Relaxed point defects in Be2GeSiN4 (I-4)

Each is one defect in a periodic cell, named by the atoms that it adds and removes. Nearby atoms may have rearranged, and its site needn't be the most stable one. Unless it was free, the lattice is the bulk crystal's, which may come from another functional.

One interstitial F atom (Be24FGe12N48Si12, charge -1), loosely relaxed in r2SCAN:
97
Lattice="-6.1724 -6.1724 -4.1333 6.1724 -6.1724 -4.1333 4.1149 -4.1149 8.2666" pbc="T T T"
N -0.958 -11.352 -7.182
Be 0.013 -10.274 -6.202
N 3.085 -9.265 -5.337
N 1.091 -11.282 -5.212
N -1.113 -9.302 -5.224
Ge -0.052 -8.22 -4.154
Ge 4.154 -8.201 -4.161
Ge 0 -12.339 -4.13
Be 2.069 -10.282 -4.109
N 0.849 -9.338 -3.069
N 5.268 -9.302 -3.069
F 2.959 -9.249 -3.086
N -5.163 -7.135 -3.062
N -1.082 -7.125 -3.061
N 3.107 -7.008 -3.105
N -3.055 -5.204 -3.068
N 1.054 -5.202 -3.061
N 3.072 -11.42 -3.026
Be 2.067 -12.382 -2.066
Si -0.069 -10.309 -2.055
Si 4.086 -10.259 -2.095
Be -2.066 -8.232 -2.068
Be 2.077 -8.248 -2.073
Be 6.19 -8.232 -2.077
Si -4.107 -6.169 -2.065
Si -0.002 -6.176 -2.071
Si 4.139 -6.143 -2.066
Be -2.049 -4.106 -2.092
Be 2.056 -4.123 -2.071
N 3.149 -13.358 -1.061
N 0.959 -11.347 -1.079
N 5.087 -11.338 -1.093
N -1.003 -9.233 -1.052
N -3.14 -7.244 -1.091
N 0.973 -7.238 -1.081
N 5.089 -7.227 -1.072
N -0.967 -5.12 -1.075
N 3.144 -5.106 -1.069
N 0.982 -3.119 -1.089
N 3.184 -9.247 -0.915
Be 4.115 -12.339 -0.009
Ge 2.05 -10.306 0.027
Ge 6.162 -10.276 -0.018
Be -4.114 -8.226 -0.003
Be 0.005 -8.247 0.005
Be 4.12 -8.237 0.048
Ge -2.037 -6.211 -0.003
Ge 2.065 -6.182 -0.004
Be 0.017 -4.112 0.007
Be 4.105 -4.126 0.004
Ge 2.056 -2.061 0
N 0.986 -13.328 1.065
N 5.109 -13.3 1.066
N 3.111 -11.399 1.091
N 7.234 -11.344 1.056
N -3.118 -9.187 1.083
N 0.988 -9.212 1.093
N 5.126 -9.206 1.097
N -0.97 -7.283 1.078
N 3.109 -7.259 1.094
N 7.227 -7.266 1.07
N 1.011 -5.097 1.075
N 5.068 -5.129 1.087
N 3.116 -3.147 1.075
Si 6.186 -12.332 2.043
Si 2.042 -12.362 2.059
Be 0 -10.285 2.069
Be 4.119 -10.297 2.065
Be 8.234 -10.272 2.054
Si -2.047 -8.227 2.073
Si 2.05 -8.234 2.071
Si 6.181 -8.23 2.067
Be 0 -6.168 2.067
Be 4.099 -6.188 2.07
Si 2.057 -4.119 2.068
N 7.156 -9.28 3.049
N 1.082 -11.293 3.053
N 5.201 -11.293 3.057
N -1.074 -9.287 3.06
N 3.027 -9.295 3.054
N 1.089 -7.169 3.063
N 5.201 -7.176 3.053
N 3.025 -5.174 3.064
N 1.099 -3.049 3.059
Be -2.037 -10.275 4.129
Be 2.048 -10.284 4.132
Be 6.186 -10.269 4.127
Ge 0 -8.22 4.14
Ge 4.119 -8.236 4.125
Ge 8.241 -8.241 4.141
Be 2.056 -6.166 4.133
Be 6.173 -6.176 4.122
Ge 4.099 -4.116 4.151
N 3.075 -7.138 5.191
N 5.186 -5.201 5.201
Si 4.131 -6.172 6.186
N 3.18 -5.083 7.159

One interstitial F atom (Be24FGe12N48Si12, charge +1), loosely relaxed in r2SCAN:
97
Lattice="-6.1724 -6.1724 -4.1333 6.1724 -6.1724 -4.1333 4.1149 -4.1149 8.2666" pbc="T T T"
N -0.999 -11.303 -7.247
Be -0.011 -10.232 -6.231
N 3.023 -9.177 -5.289
N 1.053 -11.246 -5.231
N -1.091 -9.253 -5.233
Be 1.892 -10.05 -4.358
Be -2.077 -10.246 -4.161
Ge -0.041 -8.147 -4.163
Be 2.054 -14.365 -4.121
Ge -4.121 -8.207 -4.134
Ge 4.126 -8.243 -4.114
Be -6.155 -6.163 -4.127
F 3.072 -10.62 -3.52
N -1.105 -11.229 -3.085
N -3.049 -9.277 -3.061
N 1.003 -9.262 -3.107
N 3.05 -7.122 -3.084
N 5.156 -9.37 -3.014
N -5.172 -7.125 -3.042
N -1.084 -7.102 -3.046
N -3.045 -5.188 -3.032
N 1.035 -5.18 -3.039
N 3.205 -12.169 -2.156
Be 1.634 -12.293 -2.121
Si -0.07 -10.222 -2.114
Be -2.069 -8.192 -2.066
Be 2.054 -8.215 -2.101
Be 6.168 -8.233 -2.073
Si -4.116 -6.144 -2.052
Si 4.098 -6.129 -2.116
Be 2.04 -4.097 -2.073
Si 4.116 -10.418 -1.977
Si -0.02 -6.156 -2.033
Be -2.074 -4.098 -2.039
N 3.428 -13.249 -1.135
N 0.854 -11.293 -1.091
N 3.12 -9.277 -1.118
N -0.994 -9.183 -1.086
N 0.994 -7.225 -1.095
N 5.058 -7.208 -1.13
N 3.141 -5.078 -1.106
N 0.968 -3.106 -1.068
N 5.229 -11.33 -1.008
N -3.164 -7.191 -1.023
N -1.017 -5.138 -0.986
Ge 2.062 -14.326 -0.052
Ge 6.098 -6.131 -0.054
Ge -2.056 -10.269 -0.005
Ge 2.041 -10.303 -0.026
Ge 6.243 -10.213 0.01
Be 0.067 -8.245 -0.029
Be 4.094 -8.232 -0.043
Ge 2.07 -6.152 -0.019
Be -0.009 -4.121 0.036
Be 4.252 -12.29 0.064
Ge -2.029 -6.301 0.119
N 0.995 -13.269 1.028
N 3.123 -11.372 1.041
N 3.117 -7.256 1.049
N 7.126 -7.244 1.042
N 5.15 -13.279 1.09
N 7.283 -11.296 1.079
N -3.078 -9.155 1.099
N 1.021 -9.222 1.066
N 5.089 -9.185 1.05
N -0.84 -7.327 1.072
N 1.029 -5.073 1.079
Si 2.056 -12.319 2.044
Si 6.193 -12.243 2.033
Be 4.102 -10.257 2.041
Si -1.896 -8.298 2.036
Be 0.033 -10.3 2.07
Be 8.261 -10.257 2.087
Si 2.07 -8.231 2.054
Si 6.102 -8.215 2.06
Be 0.094 -6.166 2.097
Be 4.089 -6.158 2.057
Si 2.074 -4.085 2.061
N 5.19 -11.219 3.034
N 7.151 -9.226 3.032
N 1.093 -11.277 3.052
N -1.022 -9.315 3.092
N 3.028 -9.286 3.053
N 1.129 -7.17 3.073
N 5.16 -7.156 3.06
N 3.033 -5.15 3.057
N 1.124 -2.999 3.051
Be 2.047 -10.265 4.137
Be 6.163 -10.256 4.137
Ge 4.087 -8.22 4.147
Be 2.077 -6.149 4.144
Be 6.106 -6.147 4.133
Ge 0.039 -8.207 4.159
N 3.049 -7.135 5.233
N 5.16 -5.181 5.218
Si 4.109 -6.159 6.215
N 3.155 -5.101 7.22

One interstitial F atom (Be24FGe12N48Si12, atomic moments summing to 0.8 μB), loosely relaxed in r2SCAN:
97
Lattice="-6.1724 -6.1724 -4.1333 6.1724 -6.1724 -4.1333 4.1149 -4.1149 8.2666" pbc="T T T"
Be -0.02 -10.266 -6.214
N 3.031 -9.18 -5.385
N 1.103 -11.262 -5.192
N -1.115 -9.278 -5.234
Be 1.865 -10.001 -4.364
Ge 4.127 -8.244 -4.152
Ge -0.091 -8.149 -4.172
Ge 0.004 -12.338 -4.119
Ge -4.113 -8.219 -4.131
Be -6.159 -6.175 -4.121
Be 2.05 -6.178 -4.135
F 2.989 -9.894 -3.32
N 0.899 -9.232 -3.099
N 3.06 -7.153 -3.067
N -1.105 -7.089 -3.051
N -3.058 -5.181 -3.057
N 1.052 -5.196 -3.054
N 5.245 -9.301 -3.043
N -5.155 -7.124 -3.045
N 5.181 -5.218 -3.033
N 3.308 -11.742 -2.699
Si -0.039 -10.266 -2.09
Be -2.066 -8.226 -2.075
Be 2.039 -8.224 -2.082
Be 6.2 -8.218 -2.071
Si -4.097 -6.152 -2.059
Si -0.009 -6.155 -2.064
Si 4.116 -6.194 -2.059
Be -2.075 -4.078 -2.1
Be 2.052 -4.113 -2.066
Be 2.011 -12.455 -1.983
Si 4.154 -10.297 -2.037
N 0.964 -11.327 -1.107
N -0.985 -9.218 -1.07
N -3.14 -7.232 -1.076
N 0.96 -7.223 -1.075
N 5.101 -7.232 -1.063
N -0.988 -5.094 -1.054
N 3.139 -5.12 -1.085
N 0.979 -3.11 -1.077
N 3.159 -13.407 -1.01
N 5.146 -11.333 -1.03
N 3.16 -9.227 -1.033
Be 4.12 -12.341 0.012
Ge -2.058 -10.28 0.007
Ge 2.059 -10.286 -0.007
Ge 6.2 -10.231 -0.006
Be 0.024 -8.256 0.008
Be -4.105 -8.222 0.009
Be 4.114 -8.228 0.015
Ge -1.974 -6.273 -0.017
Ge 2.055 -6.17 0.001
Be 0.017 -4.098 0.022
Be 4.105 -4.116 -0.015
N 7.254 -11.306 1.048
N 0.979 -13.316 1.064
N 5.098 -13.294 1.068
N 3.106 -11.374 1.069
N -3.107 -9.187 1.086
N 1.008 -9.21 1.079
N 5.112 -9.186 1.082
N -0.934 -7.317 1.101
N 3.112 -7.252 1.079
N 7.223 -7.272 1.087
N 1.008 -5.084 1.083
N 5.091 -5.092 1.068
N 3.124 -3.137 1.067
Si 2.034 -12.338 2.043
Si 6.157 -12.255 1.991
Be 4.102 -10.264 2.049
Be 0.01 -10.283 2.069
Be 8.242 -10.275 2.071
Si -2.036 -8.253 2.094
Si 2.057 -8.226 2.067
Si 6.164 -8.233 2.08
Be 0.031 -6.168 2.094
Be 4.107 -6.169 2.063
Si 2.068 -4.104 2.065
N 5.173 -11.248 3.033
N 1.085 -11.279 3.053
N -1.064 -9.304 3.078
N 3.027 -9.281 3.056
N 7.14 -9.294 3.067
N 1.1 -7.166 3.07
N 5.198 -7.162 3.055
N 3.036 -5.163 3.056
N 1.117 -3.022 3.05
Be 2.036 -10.255 4.131
Ge -0.002 -8.21 4.14
Ge 4.115 -8.222 4.13
Be 2.066 -6.152 4.131
Be 6.162 -6.162 4.12
Ge 8.22 -8.265 4.169
N 3.07 -7.129 5.202
N 5.184 -5.192 5.206
Si 4.126 -6.162 6.198
N 3.163 -5.101 7.192

One interstitial Li atom (Be24Ge12LiN48Si12, charge -1), loosely relaxed in r2SCAN:
97
Lattice="-6.1724 -6.1724 -4.1333 6.1724 -6.1724 -4.1333 4.1149 -4.1149 8.2666" pbc="T T T"
Be -0.022 -10.296 -6.209
N 1.038 -11.339 -5.24
N -1.091 -9.288 -5.209
N 2.904 -9.329 -5.19
Ge 4.493 -8.409 -4.471
Be 1.943 -10.398 -4.245
Ge -4.089 -8.236 -4.141
Ge -0.008 -8.219 -4.139
Be 2.091 -6.214 -4.136
Li 2.888 -9.103 -3.237
N -1.067 -11.263 -3.055
N -5.177 -7.159 -3.073
N 3.079 -7.209 -3.091
N -1.06 -7.142 -3.05
N -3.052 -5.202 -3.055
N 1.065 -5.208 -3.06
N 3.056 -11.238 -3.043
N 1.029 -9.321 -3.049
N 5.173 -5.195 -3.044
N 5.199 -9.352 -2.928
Be 2.048 -12.349 -2.06
Si -0.017 -10.294 -2.054
Be -2.054 -8.23 -2.053
Si -4.119 -6.189 -2.094
Si -0.008 -6.154 -2.067
Si 4.108 -6.231 -2.115
Be 2.087 -4.12 -2.071
Si 4.178 -10.341 -1.99
Be 6.163 -8.255 -2.041
Be -2.03 -4.069 -2.039
Be 1.998 -8.104 -1.939
N 3.139 -13.344 -1.08
N 0.96 -11.356 -1.075
N -0.973 -9.231 -1.061
N 3.125 -9.249 -1.078
N 5.076 -7.256 -1.074
N -3.146 -7.219 -1.08
N -0.972 -5.117 -1.071
N 3.163 -5.139 -1.09
N 1.06 -3.137 -1.08
N 5.112 -11.401 -1.021
N 0.948 -7.197 -1.036
Be 4.134 -16.389 -0.015
Be 4.114 -12.373 0.016
Ge 2.035 -10.299 0.007
Ge 6.201 -10.299 0.025
Be -4.102 -8.217 -0.009
Be -0.014 -8.225 0.018
Be 4.114 -8.239 -0.006
Ge -2.055 -6.162 -0.001
Ge 6.138 -6.201 -0.001
Ge 2.073 -6.145 0.018
Be -0.008 -4.074 -0.014
Be 4.117 -4.123 -0.01
N -3.109 -9.156 1.041
N 1.007 -13.322 1.065
N 5.096 -13.324 1.074
N 3.113 -11.378 1.07
N 7.242 -11.389 1.102
N 0.992 -9.199 1.078
N 5.114 -9.204 1.069
N 3.121 -7.265 1.074
N 7.228 -7.256 1.073
N -0.996 -7.241 1.082
N 1.01 -5.078 1.092
N 3.134 -3.144 1.089
Si 6.149 -12.352 2.085
Si 2.052 -12.349 2.061
Be -0.01 -10.297 2.075
Be 4.111 -10.289 2.065
Be 8.24 -10.22 2.065
Si -2.052 -8.227 2.068
Si 2.061 -8.234 2.068
Si 6.169 -8.228 2.067
Be 0.022 -6.18 2.074
Be 4.113 -6.175 2.079
Si 2.07 -4.108 2.079
N 3.031 -9.301 3.046
N 1.101 -7.161 3.049
N 5.205 -7.167 3.047
N 1.101 -11.276 3.055
N 5.18 -11.271 3.05
N -1.042 -9.251 3.055
N 7.128 -9.279 3.052
N 3.041 -5.169 3.061
N 1.104 -3.058 3.079
Be 2.058 -10.281 4.131
Ge 0.023 -8.211 4.142
Ge 4.122 -8.234 4.118
Ge 8.232 -8.246 4.127
Be 2.074 -6.177 4.122
Be 6.157 -6.18 4.15
Ge 4.124 -4.133 4.168
N 3.054 -7.15 5.142
N 5.168 -5.236 5.233
Si 4.04 -6.212 6.283
N 3.2 -4.826 7.126

One interstitial Li atom (Be46Ge23LiN92Si23, charge +1), relaxed in r2SCAN:
185
Lattice="4.1149 -8.2298 -8.2666 10.2873 6.1724 4.1333 6.1724 -10.2873 4.1333" pbc="T T T"
N 5.11 -9.204 -7.19
Si 6.168 -8.231 -6.2
Be 4.113 -6.173 -6.201
Be 8.225 -6.185 -6.208
N 9.313 -11.284 -5.209
N 7.139 -9.292 -5.211
N 5.191 -7.178 -5.212
N 9.312 -7.177 -5.211
N 3.029 -5.176 -5.212
N 7.102 -5.197 -5.233
N 11.267 -5.14 -5.192
Be 10.28 -14.4 -4.141
Ge 8.228 -12.345 -4.133
Be 6.174 -10.291 -4.129
Be 10.285 -10.288 -4.133
Ge 8.219 -8.24 -4.132
Ge 12.351 -8.239 -4.135
Be 10.281 -6.262 -4.134
Be 6.148 -6.19 -4.134
Ge 4.111 -4.116 -4.132
Ge 8.088 -4.122 -4.138
Ge 12.485 -4.109 -4.138
Li 10.286 -4.115 -4.006
N 11.271 -15.377 -3.07
N 9.289 -13.432 -3.059
N 13.398 -13.436 -3.057
N 7.17 -11.259 -3.056
N 11.284 -11.259 -3.058
N 5.176 -9.318 -3.055
N 9.288 -9.315 -3.058
N 13.404 -9.318 -3.053
N 15.406 -7.151 -3.054
N 7.163 -7.144 -3.059
N 11.286 -7.147 -3.056
N 5.173 -5.201 -3.056
N 9.249 -5.195 -3.057
N 3.053 -3.029 -3.058
N 11.323 -3.037 -3.057
N 13.407 -1.088 -3.061
N 13.438 -5.218 -3.037
N 7.135 -3.013 -3.037
Si 8.231 -14.402 -2.068
Si 12.315 -14.401 -2.087
Be 10.283 -12.343 -2.07
Be 14.388 -12.344 -2.071
Si 8.229 -10.289 -2.067
Si 12.34 -10.289 -2.066
Si 16.456 -10.282 -2.071
Be 6.168 -8.232 -2.065
Be 10.284 -8.237 -2.063
Be 14.403 -8.23 -2.066
Si 4.113 -6.174 -2.064
Si 8.21 -6.183 -2.054
Si 12.346 -6.179 -2.059
Si 16.462 -6.176 -2.064
Si 4.11 -2.056 -2.067
Si 8.227 -2.051 -2.059
Si 12.362 -2.049 -2.055
Be 6.148 -4.115 -2.047
Be 14.423 -4.117 -2.046
Be 10.286 -4.116 -1.924
N 15.477 -13.377 -1.058
N 11.369 -13.343 -1.078
N 13.314 -11.351 -1.073
N 9.203 -11.346 -1.081
N 17.433 -11.341 -1.079
N 7.259 -9.225 -1.08
N 11.373 -9.228 -1.076
N 15.487 -9.228 -1.076
N 5.085 -7.233 -1.076
N 9.199 -7.231 -1.078
N 13.314 -7.233 -1.073
N 17.432 -7.235 -1.075
N 3.143 -5.113 -1.076
N 7.251 -5.111 -1.074
N 11.373 -5.121 -1.061
N 15.494 -5.118 -1.068
N 5.076 -3.114 -1.07
N 9.199 -3.11 -1.06
N 13.318 -3.122 -1.073
N 3.139 -0.997 -1.077
N 7.258 -0.997 -1.073
N 11.375 -1 -1.078
Be 8.236 -12.345 -0.009
Be 12.323 -12.331 0
Be 16.463 -12.256 -0.004
Ge 6.175 -10.284 -0.007
Ge 10.281 -10.284 -0.001
Ge 14.395 -10.28 -0.003
Ge 18.526 -10.279 0
Be 8.226 -8.231 0
Be 12.343 -8.233 0.002
Be 16.461 -8.23 0.001
Ge 6.163 -6.172 0.005
Ge 10.281 -6.187 0.016
Ge 14.405 -6.175 0.005
Be 4.11 -4.115 0.004
Be 8.22 -4.117 0.011
Be 12.351 -4.115 0.013
Ge 2.06 -2.059 0.002
Ge 6.166 -2.059 0.002
Ge 14.403 -2.061 0.008
Ge 10.292 -2.043 0.016
Be 4.111 -0.004 0
Be 8.23 0.002 0.004
Be 12.347 0.002 0.001
N 7.245 -11.37 1.062
N 11.338 -11.368 1.076
N 15.459 -11.371 1.077
N 9.224 -9.198 1.075
N 13.34 -9.203 1.079
N 17.459 -9.203 1.075
N 7.23 -7.257 1.074
N 11.348 -7.264 1.082
N 15.463 -7.262 1.078
N 5.108 -5.085 1.079
N 9.224 -5.088 1.077
N 13.343 -5.088 1.08
N 3.115 -3.144 1.079
N 7.228 -3.142 1.078
N 11.346 -3.142 1.079
N 5.111 -0.971 1.078
N 9.225 -0.966 1.084
N 13.341 -0.971 1.076
N 3.113 0.969 1.074
N 7.232 0.978 1.082
N 11.348 0.971 1.077
Be 8.232 -10.285 2.063
Be 12.34 -10.29 2.065
Be 16.463 -10.282 2.07
Si 6.174 -8.229 2.064
Si 10.284 -8.235 2.068
Si 14.405 -8.232 2.066
Be 4.112 -6.172 2.066
Be 8.225 -6.173 2.067
Be 12.346 -6.174 2.068
Be 16.462 -6.174 2.066
Si 6.168 -4.114 2.068
Si 10.283 -4.115 2.066
Si 14.405 -4.117 2.067
Be 4.113 -2.059 2.068
Be 8.227 -2.058 2.067
Be 12.345 -2.053 2.067
Si 6.173 -0.006 2.063
Si 10.29 0.005 2.07
Be 8.241 2.056 2.064
Be 12.348 2.055 2.066
N 7.15 -9.285 3.051
N 11.255 -9.297 3.055
N 15.373 -9.292 3.058
N 5.199 -7.169 3.05
N 9.315 -7.17 3.054
N 13.432 -7.172 3.056
N 17.546 -7.172 3.056
N 7.142 -5.174 3.056
N 11.257 -5.174 3.055
N 15.376 -5.176 3.056
N 9.316 -3.054 3.056
N 13.432 -3.051 3.052
N 7.143 -1.06 3.057
N 11.257 -1.06 3.059
N 9.316 1.064 3.063
N 11.261 3.055 3.055
Be 6.195 -10.271 4.132
Ge 8.23 -8.229 4.129
Ge 12.347 -8.243 4.12
Ge 16.462 -8.233 4.13
Be 10.28 -6.171 4.124
Be 14.409 -6.174 4.124
Ge 8.226 -4.111 4.129
Ge 12.341 -4.103 4.119
Be 10.285 -2.059 4.135
Be 14.403 -2.057 4.132
Ge 12.349 -0.002 4.132
Be 10.308 2.043 4.135
N 11.28 -7.154 5.197
N 15.404 -7.14 5.211
N 13.407 -5.192 5.196
N 11.283 -3.036 5.214
N 15.401 -3.029 5.206
N 13.404 -1.089 5.209
Si 12.343 -6.173 6.134
Si 16.488 -6.173 6.178
Be 14.406 -4.104 6.19
N 15.528 -5.091 7.167

One N vacancy (Be24Ge12N47Si12, charge +3), loosely relaxed in r2SCAN:
95
Lattice="-6.1724 -6.1724 -4.1333 6.1724 -6.1724 -4.1333 4.1149 -4.1149 8.2666" pbc="T T T"
Be 0.004 -10.289 -6.216
N 1.088 -11.281 -5.217
N -1.09 -9.285 -5.222
N 3.022 -9.293 -5.205
Ge 0.028 -12.351 -4.158
Be 2.061 -10.302 -4.166
Ge -0.013 -8.168 -4.199
Ge 4.107 -8.233 -4.129
Be -2.072 -6.169 -4.131
N 3.043 -11.288 -3.058
N 1.054 -9.302 -3.081
N 5.166 -9.325 -3.057
N -5.178 -7.149 -3.054
N -1.057 -7.147 -3.058
N 3.05 -7.144 -3.053
N -3.051 -5.205 -3.057
N 1.062 -5.206 -3.06
N 5.179 -5.201 -3.057
N 1.068 -13.411 -3.035
Be 2.304 -12.585 -2.3
Si -0.239 -10.044 -2.308
Si 4.132 -10.317 -2.085
Be -2.114 -8.178 -2.101
Be 2.043 -8.19 -2.078
Be 6.174 -8.238 -2.071
Si -4.116 -6.173 -2.077
Si 0.007 -6.17 -2.064
Si 4.116 -6.173 -2.073
Be -2.066 -4.117 -2.064
Be 2.04 -4.145 -2.045
N 3.161 -13.359 -1.097
N 5.086 -11.344 -1.069
N 3.121 -9.235 -1.121
N -3.141 -7.236 -1.078
N 0.976 -7.234 -1.074
N 5.088 -7.232 -1.071
N -0.964 -5.107 -1.083
N 3.142 -5.115 -1.079
N 0.974 -3.125 -1.075
N -0.946 -9.249 -1.03
Be 4.062 -4.091 -0.057
Be 4.145 -12.364 -0.027
Ge 6.185 -10.286 0.002
Be 0.02 -8.204 0.003
Be 4.161 -8.173 0.032
Ge -2.022 -6.185 -0.031
Ge 2.055 -6.164 0.006
Be 0.002 -4.117 0.005
Ge 2.046 -2.055 0.001
Be 0.001 -0.009 0.006
Ge 2.267 -10.094 0.191
N 1.008 -13.319 1.053
N 5.109 -13.315 1.072
N 3.123 -11.407 1.057
N 7.239 -11.37 1.076
N -3.101 -9.211 1.072
N 0.991 -9.19 1.095
N 5.122 -9.179 1.079
N -0.981 -7.264 1.071
N 3.12 -7.256 1.084
N 0.997 -5.085 1.08
N 5.118 -5.12 1.082
N 3.128 -3.142 1.073
Si 2.034 -12.352 2.069
Si 6.186 -12.352 2.051
Be 0 -10.307 2.094
Be 8.231 -10.296 2.069
Be 4.175 -10.239 2.099
Si -2.016 -8.265 2.057
Si 2.063 -8.183 2.112
Si 6.188 -8.229 2.088
Be 0.004 -6.167 2.07
Be 4.103 -6.176 2.093
Si 2.055 -4.116 2.065
N 5.217 -11.266 3.034
N 3.034 -9.289 3.049
N 1.089 -11.288 3.053
N -1.069 -9.308 3.06
N 7.152 -9.293 3.056
N 1.074 -7.158 3.072
N 5.217 -7.153 3.084
N 3.032 -5.182 3.051
N 1.09 -3.054 3.058
Be 6.188 -10.28 4.137
Ge 8.247 -8.253 4.119
Ge -0.002 -8.236 4.143
Be 2.052 -6.167 4.145
Ge 4.096 -4.154 4.146
Be 2.078 -2.089 4.109
Ge 4.092 -8.245 4.156
Be 5.964 -6.409 4.379
N 3.047 -7.143 5.216
N 5.179 -5.219 5.22
Si 4.089 -6.184 6.234
N 3.136 -5.112 7.2

One N vacancy (Be24Ge12N47Si12, charge +1), loosely relaxed in r2SCAN:
95
Lattice="-6.1724 -6.1724 -4.1333 6.1724 -6.1724 -4.1333 4.1149 -4.1149 8.2666" pbc="T T T"
Be 0.004 -10.277 -6.207
N 1.089 -11.279 -5.21
N -1.085 -9.276 -5.219
N 3.028 -9.286 -5.208
Ge 0.013 -12.333 -4.131
Be -2.049 -10.261 -4.128
Be 2.061 -10.284 -4.145
Ge -4.11 -8.226 -4.132
Ge 0.001 -8.21 -4.149
Ge 4.11 -8.227 -4.126
Be -6.166 -6.175 -4.13
N 3.052 -11.277 -3.054
N 1.084 -9.291 -3.066
N 5.168 -9.317 -3.053
N -5.173 -7.145 -3.055
N -1.054 -7.141 -3.055
N 3.062 -7.127 -3.054
N -3.053 -5.199 -3.056
N 1.063 -5.202 -3.057
N 5.181 -5.194 -3.056
N -0.995 -11.256 -2.993
Be 2.258 -12.527 -2.252
Si 4.113 -10.284 -2.056
Si 0.025 -10.197 -2.052
Be -2.063 -8.216 -2.076
Be 2.078 -8.207 -2.065
Be 6.175 -8.228 -2.064
Si -4.115 -6.169 -2.071
Si 0.008 -6.173 -2.063
Si 4.125 -6.165 -2.059
Be -2.062 -4.114 -2.066
Be 2.051 -4.134 -2.043
N 3.149 -13.355 -1.095
N 5.089 -11.343 -1.076
N -0.972 -9.207 -1.054
N 3.127 -9.232 -1.084
N -3.141 -7.229 -1.077
N 0.981 -7.224 -1.069
N 5.093 -7.225 -1.063
N -0.964 -5.105 -1.078
N 3.16 -5.106 -1.059
N 0.974 -3.119 -1.071
Ge 1.921 -10.326 -0.129
Be 4.109 -12.33 -0.011
Ge 6.176 -10.286 0.001
Be 0.009 -8.214 0.018
Be 4.102 -8.236 0.006
Ge -2.031 -6.177 -0.019
Ge 2.066 -6.169 0.011
Be 0.002 -4.114 0.01
N 3.061 -11.363 1.007
N 0.999 -13.322 1.07
N 5.108 -13.309 1.067
N 7.236 -11.375 1.073
N -3.105 -9.209 1.074
N 0.988 -9.209 1.061
N 5.122 -9.185 1.076
N -0.99 -7.252 1.08
N 3.129 -7.256 1.084
N 7.244 -7.243 1.096
N 1.001 -5.082 1.081
N 3.127 -3.14 1.08
Be 4.092 -10.272 2.026
Si 2.055 -8.243 2.047
Si 2.057 -12.326 2.052
Si 6.171 -12.344 2.059
Be 0.014 -10.282 2.071
Be 8.232 -10.297 2.064
Si -2.028 -8.251 2.058
Si 6.18 -8.234 2.078
Be 0.007 -6.167 2.072
Be 4.121 -6.166 2.084
Si 2.06 -4.112 2.066
N 5.193 -11.274 3.034
N 3.029 -9.296 3.044
N 1.09 -7.178 3.049
N 1.088 -11.284 3.055
N -1.077 -9.298 3.059
N 7.151 -9.293 3.055
N 5.221 -7.159 3.083
N 3.034 -5.175 3.055
N 1.092 -3.052 3.061
Be 2.055 -10.286 4.132
Be 6.173 -10.286 4.128
Ge 0.005 -8.226 4.133
Ge 4.094 -8.249 4.139
Ge 8.237 -8.243 4.127
Be 2.056 -6.177 4.126
Ge 4.115 -4.123 4.129
Be 2.075 -2.075 4.116
Be 6.012 -6.349 4.331
N 3.052 -7.145 5.21
N 5.174 -5.212 5.214
Si 4.1 -6.182 6.219
N 3.142 -5.113 7.195

One N vacancy (Be24Ge12N47Si12, charge -1), loosely relaxed in r2SCAN:
95
Lattice="-6.1724 -6.1724 -4.1333 6.1724 -6.1724 -4.1333 4.1149 -4.1149 8.2666" pbc="T T T"
Be -0.004 -12.332 -8.258
Be 0.002 -10.285 -6.194
N 1.086 -11.298 -5.219
N -1.082 -9.29 -5.201
N 3.041 -9.286 -5.229
Be 2.056 -10.283 -4.147
Ge -4.106 -8.219 -4.132
Ge 0.015 -8.225 -4.134
Ge 4.108 -8.235 -4.125
Be -2.043 -6.161 -4.125
Be 2.067 -6.174 -4.131
N 3.064 -11.256 -3.087
N 1.09 -9.29 -3.104
N -5.176 -7.142 -3.059
N -1.05 -7.142 -3.057
N 3.054 -7.148 -3.056
N -3.051 -5.2 -3.057
N 1.068 -5.19 -3.059
N 5.17 -5.192 -3.056
N 5.158 -9.327 -3.047
Be 1.99 -12.306 -2.242
Si 0.129 -10.476 -2.183
Be -2.003 -8.272 -2.083
Be 2.048 -8.269 -2.053
Be 6.16 -8.233 -2.069
Si -4.108 -6.18 -2.068
Si 0.012 -6.174 -2.071
Si 4.11 -6.177 -2.069
Be -2.051 -4.112 -2.072
Be 2.056 -4.124 -2.054
Si 4.078 -10.289 -2.04
N 3.096 -13.296 -1.103
N 5.085 -11.346 -1.072
N -0.875 -9.316 -1.116
N -3.12 -7.247 -1.09
N 0.973 -7.231 -1.078
N 5.075 -7.246 -1.089
N -0.961 -5.108 -1.086
N 3.122 -5.116 -1.098
N 0.971 -3.111 -1.066
N 3.088 -9.277 -1.042
Ge 2.061 -14.386 -0.003
Be 4.104 -12.314 0.022
Ge 1.892 -10.443 0.035
Ge -2.012 -10.285 -0.03
Ge 6.165 -10.277 0.001
Be 0.03 -8.269 -0.005
Be 4.073 -8.266 0.003
Ge -2.041 -6.175 -0.012
Ge 2.061 -6.182 0
Ge 6.156 -6.173 0.007
Be -0.005 -4.116 0.011
Be 4.092 -4.113 -0.026
N 7.235 -7.308 1.028
N 5.01 -5.097 0.992
N 1.016 -13.316 1.104
N 5.115 -13.312 1.081
N 3.192 -11.364 1.15
N 7.235 -11.359 1.076
N -3.095 -9.207 1.059
N 0.984 -9.15 1.137
N 5.116 -9.186 1.088
N -0.997 -7.258 1.071
N 3.123 -7.256 1.085
N 1.001 -5.09 1.075
N 3.115 -3.142 1.072
Be 4.115 -6.152 2.038
Si 2.095 -12.318 2.078
Si 6.174 -12.333 2.066
Be 4.124 -10.277 2.072
Be 8.239 -10.282 2.059
Be 0.013 -10.247 2.079
Si -2.071 -8.206 2.061
Si 2.06 -8.221 2.074
Si 6.188 -8.223 2.063
Be 0.002 -6.169 2.072
Si 2.064 -4.119 2.062
N 1.085 -3.062 3.043
N 1.095 -11.271 3.066
N 5.225 -11.271 3.063
N -1.109 -9.263 3.073
N 3.048 -9.263 3.074
N 7.153 -9.282 3.059
N 1.095 -7.149 3.079
N 5.261 -7.12 3.079
N 3.036 -5.171 3.059
Ge 0.004 -8.217 4.139
Ge 4.134 -8.206 4.135
Be 2.062 -6.155 4.137
Be 2.071 -2.081 4.107
Be 6.159 -6.198 4.291
N 3.066 -7.129 5.213
N 5.175 -5.194 5.236
Si 4.11 -6.165 6.219
N 3.14 -5.107 7.2
